Relaxed structures from a DFT study of these cases:
- tetrakis(dimethylamido)hafnium adsorbed on a full inhibitor layer of butyl(dimethylamino)dimethylsilane (bound by SiMe2(nBu)(NMe2) → SiC8H20N* + ½ H2; 1.3 per nm²) on bare Cu(111)
- the reaction Hf(NMe2)4 → Hf(NMe2)3* + NMe2* (Hf(NMe2)4 = tetrakis(dimethylamido)hafnium) at a full inhibitor layer of butyl(dimethylamino)dimethylsilane (bound by SiMe2(nBu)(NMe2) → SiC8H20N* + ½ H2; 1.3 per nm²) on bare Cu(111)
- the reaction Hf(NMe2)4 → C8H23HfN4* + H* (by C-H scission; Hf(NMe2)4 = tetrakis(dimethylamido)hafnium) at a full inhibitor layer of butyl(dimethylamino)dimethylsilane (bound by SiMe2(nBu)(NMe2) → SiC8H20N* + ½ H2; 1.3 per nm²) on bare Cu(111)
- the reaction [C8H20NSi]* + Hf(NMe2)4 → NMe2* + [C8H20NSi]Hf(NMe2)3* (Hf(NMe2)4 = tetrakis(dimethylamido)hafnium) at a full inhibitor layer of butyl(dimethylamino)dimethylsilane (bound by SiMe2(nBu)(NMe2) → SiC8H20N* + ½ H2; 1.3 per nm²) on bare Cu(111)
- tetrakis(dimethylamido)hafnium adsorbed on a full inhibitor layer of butyl(dimethylamino)dimethylsilane (bound by SiMe2(nBu)(NMe2) → SiC8H20N* + ½ H2; 1.3 per nm²), less one molecule per cell, on bare Cu(111)
- the reaction Hf(NMe2)4 → C8H23HfN4* + H* (by C-H scission; Hf(NMe2)4 = tetrakis(dimethylamido)hafnium) at a full inhibitor layer of butyl(dimethylamino)dimethylsilane (bound by SiMe2(nBu)(NMe2) → SiC8H20N* + ½ H2; 1.3 per nm²), less one molecule per cell, on bare Cu(111)

They can include metastable forms and reference structures, such as a clean host or a free molecule. Learned potentials proposed many of the starting structures, and made any amorphous part.

A slab (C8Cu108H20NSi), relaxed in r2SCAN+rVV10 with the first 54 atoms held:
138
Lattice="13.0813 0 0 -6.5407 11.3288 0 0 0 25" pbc="T T F"
Cu 2.907 0 6
Cu 7.267 0 6
Cu 11.628 0 6
Cu 0.727 1.259 6
Cu 5.087 1.259 6
Cu 9.448 1.259 6
Cu -1.454 2.518 6
Cu 2.907 2.518 6
Cu 7.267 2.518 6
Cu 0.727 3.776 6
Cu 5.087 3.776 6
Cu 9.448 3.776 6
Cu -1.454 5.035 6
Cu 2.907 5.035 6
Cu 7.267 5.035 6
Cu -3.634 6.294 6
Cu 0.727 6.294 6
Cu 5.087 6.294 6
Cu -1.454 7.553 6
Cu 2.907 7.553 6
Cu 7.267 7.553 6
Cu -3.634 8.811 6
Cu 0.727 8.811 6
Cu 5.087 8.811 6
Cu -5.814 10.07 6
Cu -1.453 10.07 6
Cu 2.907 10.07 6
Cu 1.454 0 8.056
Cu 5.814 0 8.056
Cu 10.174 0 8.056
Cu -0.727 1.259 8.056
Cu 3.634 1.259 8.056
Cu 7.994 1.259 8.056
Cu 1.454 2.518 8.056
Cu 5.814 2.518 8.056
Cu 10.174 2.518 8.056
Cu -0.727 3.776 8.056
Cu 3.634 3.776 8.056
Cu 7.994 3.776 8.056
Cu -2.907 5.035 8.056
Cu 1.454 5.035 8.056
Cu 5.814 5.035 8.056
Cu -0.727 6.294 8.056
Cu 3.634 6.294 8.056
Cu 7.994 6.294 8.056
Cu -2.907 7.553 8.056
Cu 1.454 7.553 8.056
Cu 5.814 7.553 8.056
Cu -5.087 8.811 8.056
Cu -0.727 8.811 8.056
Cu 3.634 8.811 8.056
Cu -2.907 10.07 8.056
Cu 1.454 10.07 8.056
Cu 5.814 10.07 8.056
Cu 2.178 1.249 10.094
Cu 6.534 1.244 10.097
Cu 10.89 1.243 10.089
Cu -0.003 2.509 10.093
Cu 4.356 2.508 10.096
Cu 8.714 2.506 10.088
Cu -2.174 3.781 10.12
Cu 2.17 3.767 10.102
Cu 6.537 3.763 10.094
Cu -0.01 5.025 10.097
Cu 4.356 5.022 10.093
Cu 8.728 5.045 10.14
Cu -2.199 6.267 10.148
Cu 2.155 6.274 10.126
Cu 6.532 6.281 10.093
Cu -0.001 7.528 10.097
Cu 4.351 7.536 10.096
Cu 8.729 7.517 10.139
Cu -2.19 8.802 10.08
Cu 2.175 8.794 10.093
Cu 6.536 8.797 10.091
Cu -4.373 10.063 10.088
Cu -0.006 10.057 10.091
Cu 4.353 10.051 10.095
Cu -2.188 11.322 10.094
Cu 2.169 11.309 10.094
Cu 6.533 11.316 10.092
Cu 0.725 1.228 12.129
Cu 5.078 1.245 12.139
Cu 9.431 1.224 12.121
Cu 2.904 2.498 12.138
Cu 7.254 2.497 12.132
Cu 11.625 2.46 12.103
Cu 0.736 3.736 12.134
Cu 9.432 3.736 12.107
Cu 5.078 3.755 12.139
Cu 2.913 5.011 12.134
Cu 7.241 5.012 12.121
Cu 5.074 6.276 12.135
Cu 2.891 7.53 12.141
Cu 7.239 7.539 12.12
Cu -1.455 7.597 12.075
Cu -3.652 8.828 12.102
Cu 0.728 8.808 12.131
Cu 5.07 8.786 12.138
Cu 2.898 10.045 12.131
Cu -1.456 10.076 12.124
Cu 7.253 10.05 12.134
Cu -3.642 11.321 12.135
Cu 0.717 11.312 12.139
Cu 5.08 11.292 12.125
Cu -1.422 5.001 12.21
Cu 0.703 6.273 12.2
Cu 9.451 6.282 12.357
C -0.596 5.309 14.035
H -0.07 6.244 14.295
H -1.233 2.383 14.438
H 9.525 3.312 14.37
H 0.056 4.498 14.392
N -3.396 6.38 14.543
H -3.736 8.472 14.497
H 9.9 0.838 14.628
H -2.03 8.011 14.594
H 8.012 5.098 14.805
H 7.638 6.825 14.793
C -3.035 7.756 14.943
Si -2.119 5.221 15.106
C 8.362 6.078 15.131
C 10.19 3.518 15.227
C 11.21 2.383 15.339
H 11.368 0.242 15.37
C 10.583 0.999 15.477
H -3.072 7.876 16.033
H 9.535 3.527 16.107
H -1.19 2.562 16.181
H 8.396 6.104 16.229
C 9.829 0.779 16.78
H 2.885 11.095 16.831
H 8.989 1.469 16.884
C -1.644 5.713 16.856
H -1.076 6.644 16.893
H -1.01 4.93 17.28
H -2.513 5.816 17.512
H 10.488 0.921 17.642

A slab (C16Cu108H44HfN5Si), relaxed in r2SCAN+rVV10 with the first 54 atoms held:
175
Lattice="13.0813 0 0 -6.5407 11.3288 0 0 0 27.5" pbc="T T F"
Cu 2.907 0 6
Cu 7.267 0 6
Cu 11.628 0 6
Cu 0.727 1.259 6
Cu 5.087 1.259 6
Cu 9.448 1.259 6
Cu -1.454 2.518 6
Cu 2.907 2.518 6
Cu 7.267 2.518 6
Cu 0.727 3.776 6
Cu 5.087 3.776 6
Cu 9.448 3.776 6
Cu -1.454 5.035 6
Cu 2.907 5.035 6
Cu 7.267 5.035 6
Cu -3.634 6.294 6
Cu 0.727 6.294 6
Cu 5.087 6.294 6
Cu -1.454 7.553 6
Cu 2.907 7.553 6
Cu 7.267 7.553 6
Cu -3.634 8.811 6
Cu 0.727 8.811 6
Cu 5.087 8.811 6
Cu -5.814 10.07 6
Cu -1.453 10.07 6
Cu 2.907 10.07 6
Cu 1.454 0 8.055
Cu 5.814 0 8.055
Cu 10.174 0 8.055
Cu -0.727 1.259 8.055
Cu 3.634 1.259 8.055
Cu 7.994 1.259 8.055
Cu 1.454 2.518 8.055
Cu 5.814 2.518 8.055
Cu 10.174 2.518 8.055
Cu -0.727 3.776 8.055
Cu 3.634 3.776 8.055
Cu 7.994 3.776 8.055
Cu -2.907 5.035 8.055
Cu 1.454 5.035 8.055
Cu 5.814 5.035 8.055
Cu -0.727 6.294 8.055
Cu 3.634 6.294 8.055
Cu 7.994 6.294 8.055
Cu -2.907 7.553 8.055
Cu 1.454 7.553 8.055
Cu 5.814 7.553 8.055
Cu -5.087 8.811 8.055
Cu -0.727 8.811 8.055
Cu 3.634 8.811 8.055
Cu -2.907 10.07 8.055
Cu 1.454 10.07 8.055
Cu 5.814 10.07 8.055
Cu 4.361 0.012 10.129
Cu 2.167 1.237 10.064
Cu 10.891 1.25 10.082
Cu 0.001 2.508 10.076
Cu 4.369 2.483 10.092
Cu 8.692 2.502 10.103
Cu 6.544 3.745 10.08
Cu -2.166 3.79 10.119
Cu 2.189 3.792 10.11
Cu -0.016 5.029 10.095
Cu 4.334 5.029 10.108
Cu 8.73 5.041 10.118
Cu -2.207 6.281 10.134
Cu 6.528 6.283 10.071
Cu 0.006 7.544 10.114
Cu 8.723 7.524 10.128
Cu 4.349 7.55 10.084
Cu -2.178 8.779 10.101
Cu 2.178 8.79 10.082
Cu 6.534 8.806 10.079
Cu -4.363 10.064 10.086
Cu -0.007 10.057 10.081
Cu 4.334 10.059 10.115
Cu 2.172 11.314 10.079
Cu 6.528 11.313 10.086
Cu 6.519 1.229 10.169
Cu 2.178 6.248 10.168
Cu 2.878 2.473 12.05
Cu 5.066 3.769 12.047
Cu 0.715 1.228 12.106
Cu 9.472 1.242 12.098
Cu 11.633 2.498 12.092
Cu 0.729 3.733 12.089
Cu 9.436 3.762 12.085
Cu 7.234 5.019 12.062
Cu 5.088 6.301 12.087
Cu 2.922 7.509 12.125
Cu 7.221 7.564 12.102
Cu -3.654 8.826 12.102
Cu 0.75 8.799 12.15
Cu 5.077 8.806 12.134
Cu -1.477 10.051 12.092
Cu 7.252 10.056 12.127
Cu -3.661 11.314 12.147
Cu 5.086 11.314 12.132
Cu 7.261 2.475 12.238
Cu -1.451 5.057 12.216
Cu 0.752 6.258 12.151
Cu -1.451 7.551 12.153
Cu 2.921 10.045 12.193
Cu 0.756 11.277 12.151
Cu 5.037 1.255 12.343
Cu 9.364 6.304 12.328
Cu 2.929 4.946 12.495
H 1.467 10.029 13.128
C -1.038 6.186 13.924
H -1.123 7.285 14.091
C 6.642 2.18 14.157
H 9.75 3.485 14.205
H -0.034 5.963 14.302
N 5.385 1.514 14.386
H 6.625 3.228 14.469
H 5.41 4.946 14.472
N 3.309 4.734 14.578
N 9.275 6.428 14.65
H -4.649 8.361 14.649
H -0.13 1.409 14.668
H 7.467 1.664 14.655
H 0.53 3.035 14.67
H -1.708 3.226 14.734
H 4.547 6.464 14.683
H -2.889 8.342 14.75
H -0.144 11.006 14.671
Hf 3.566 2.588 14.776
H 7.951 4.791 14.784
H 7.18 6.384 14.756
C 10.432 3.695 15.05
C 4.552 5.403 14.977
H -1.874 10.951 14.98
C 5.557 0.244 15.096
H 9.447 1.226 15.099
Si -2.321 5.542 15.105
C 8.034 5.819 15.142
C -3.795 7.834 15.088
N 1.895 1.54 15.242
C 0.56 2.082 15.207
H 1.288 4.794 15.194
H 2.095 6.368 15.166
H -5.215 10.842 15.186
C 2.232 5.302 15.392
C 1.885 0.214 15.824
H -3.642 11.157 15.95
H 10.908 1.088 16.033
C 9.877 1.454 16.083
H 4.7 5.339 16.064
H 5.752 0.418 16.162
H 0.152 2.234 16.222
H 7.981 5.822 16.242
H -3.863 7.912 16.183
C 9.894 2.969 16.284
H 6.209 2.918 16.498
H 8.876 3.315 16.507
H 2.459 5.205 16.464
H 1.408 0.224 16.816
N 4.122 2.735 16.767
C -1.845 5.99 16.866
H -1.546 7.036 16.956
H 2.58 10.965 16.999
C 9.111 0.715 17.169
H 8.067 1.039 17.199
H 10.495 3.21 17.169
H -0.992 5.379 17.177
C 5.458 2.927 17.29
H 2.153 2.626 17.508
H -2.654 5.802 17.578
H 5.554 3.885 17.825
C 3.176 2.741 17.867
H 5.726 2.139 18.012
H 9.542 0.903 18.157
H 3.23 3.68 18.441
H 3.381 1.925 18.578

A slab (C16Cu108H44HfN5Si), relaxed in r2SCAN+rVV10 with the first 54 atoms held:
175
Lattice="13.0813 0 0 -6.5407 11.3288 0 0 0 27.5" pbc="T T F"
Cu 2.907 0 6
Cu 7.267 0 6
Cu 11.628 0 6
Cu 0.727 1.259 6
Cu 5.087 1.259 6
Cu 9.448 1.259 6
Cu -1.454 2.518 6
Cu 2.907 2.518 6
Cu 7.267 2.518 6
Cu 0.727 3.776 6
Cu 5.087 3.776 6
Cu 9.448 3.776 6
Cu -1.454 5.035 6
Cu 2.907 5.035 6
Cu 7.267 5.035 6
Cu -3.634 6.294 6
Cu 0.727 6.294 6
Cu 5.087 6.294 6
Cu -1.454 7.553 6
Cu 2.907 7.553 6
Cu 7.267 7.553 6
Cu -3.634 8.811 6
Cu 0.727 8.811 6
Cu 5.087 8.811 6
Cu -5.814 10.07 6
Cu -1.453 10.07 6
Cu 2.907 10.07 6
Cu 1.454 0 8.055
Cu 5.814 0 8.055
Cu 10.174 0 8.055
Cu -0.727 1.259 8.055
Cu 3.634 1.259 8.055
Cu 7.994 1.259 8.055
Cu 1.454 2.518 8.055
Cu 5.814 2.518 8.055
Cu 10.174 2.518 8.055
Cu -0.727 3.776 8.055
Cu 3.634 3.776 8.055
Cu 7.994 3.776 8.055
Cu -2.907 5.035 8.055
Cu 1.454 5.035 8.055
Cu 5.814 5.035 8.055
Cu -0.727 6.294 8.055
Cu 3.634 6.294 8.055
Cu 7.994 6.294 8.055
Cu -2.907 7.553 8.055
Cu 1.454 7.553 8.055
Cu 5.814 7.553 8.055
Cu -5.087 8.811 8.055
Cu -0.727 8.811 8.055
Cu 3.634 8.811 8.055
Cu -2.907 10.07 8.055
Cu 1.454 10.07 8.055
Cu 5.814 10.07 8.055
Cu 4.363 0.01 10.124
Cu 2.168 1.237 10.064
Cu 10.892 1.25 10.083
Cu 0.002 2.507 10.08
Cu 4.368 2.485 10.1
Cu 8.691 2.502 10.108
Cu -2.165 3.788 10.117
Cu 2.184 3.791 10.111
Cu 6.542 3.753 10.069
Cu -0.015 5.027 10.096
Cu 4.336 5.02 10.126
Cu 8.733 5.039 10.112
Cu -2.206 6.28 10.133
Cu 6.527 6.283 10.071
Cu 0.005 7.543 10.112
Cu 4.35 7.549 10.083
Cu 8.722 7.523 10.126
Cu -2.178 8.778 10.101
Cu 2.179 8.792 10.082
Cu 6.533 8.807 10.077
Cu -4.366 10.06 10.08
Cu -0.008 10.054 10.08
Cu 4.335 10.06 10.114
Cu 2.172 11.315 10.081
Cu 6.529 11.317 10.088
Cu 6.524 1.235 10.177
Cu 2.181 6.248 10.16
Cu 0.711 1.234 12.117
Cu 9.46 1.244 12.103
Cu 2.873 2.472 12.055
Cu 11.633 2.499 12.099
Cu 0.724 3.731 12.1
Cu 5.089 3.758 12.068
Cu 9.446 3.766 12.082
Cu 7.246 5.036 12.054
Cu 0.759 6.256 12.142
Cu 5.094 6.302 12.095
Cu 2.924 7.509 12.122
Cu 7.22 7.569 12.101
Cu -3.657 8.824 12.097
Cu 0.75 8.793 12.147
Cu 5.076 8.808 12.132
Cu -1.478 10.042 12.097
Cu 7.247 10.058 12.122
Cu -3.669 11.307 12.127
Cu 0.754 11.273 12.147
Cu 5.081 11.318 12.133
Cu 7.265 2.514 12.23
Cu -1.449 5.06 12.213
Cu -1.451 7.548 12.154
Cu 2.921 10.046 12.193
Cu 5.031 1.216 12.325
Cu 9.365 6.308 12.323
Cu 2.941 4.946 12.478
H 1.469 10.014 13.119
C -1.073 6.203 13.92
C 6.385 2.638 14.064
H -1.163 7.302 14.089
H 9.668 3.513 14.212
H 5.961 3.642 14.244
N 5.401 1.605 14.333
H -0.069 5.983 14.296
H 5.218 5.502 14.539
H 6.935 0.182 14.629
H -1.766 3.22 14.642
N 3.247 4.742 14.564
N 9.242 6.42 14.649
H -4.695 8.344 14.649
H 7.263 2.548 14.717
H 7.15 6.381 14.748
H -2.936 8.342 14.749
H -0.06 1.008 14.765
Hf 3.564 2.599 14.8
H 7.913 4.784 14.765
H 1.189 4.431 14.931
H 3.984 6.7 14.91
H -4.776 10.731 14.868
C 10.4 3.698 15.021
H -1.224 10.938 15.01
C 5.972 0.48 15.067
H 9.079 1.337 15.139
H 0.249 2.709 15.098
Si -2.347 5.543 15.097
C 4.276 5.654 15.072
C 8 5.808 15.131
C -3.837 7.826 15.088
N 1.94 1.476 15.218
H 1.743 6.087 15.199
C 2.019 5.031 15.312
C 0.528 1.698 15.393
H -3.181 11.255 15.412
C 2.286 0.104 15.537
H 10.702 1.037 15.692
C 9.742 1.466 16.004
H 6.135 0.747 16.119
H 4.442 5.5 16.147
H 7.942 5.804 16.231
H -3.904 7.904 16.183
C 9.926 2.958 16.271
H 0.219 1.537 16.44
H 2.147 4.829 16.387
H 6.086 3.416 16.461
H 8.977 3.382 16.629
H -4.514 11.185 16.578
N 4.099 2.773 16.789
C -1.872 5.973 16.862
H -1.596 7.024 16.967
H 2.504 10.978 16.967
H 10.643 3.096 17.09
C 9.192 0.705 17.2
H -1.004 5.376 17.161
C 5.4 3.184 17.278
H 8.229 1.117 17.514
H 2.236 2.207 17.587
H -2.673 5.756 17.575
H 5.868 2.397 17.891
C 3.229 2.511 17.92
H 5.331 4.079 17.916
H 9.871 0.769 18.055
H 3.635 1.715 18.563
H 3.117 3.403 18.555
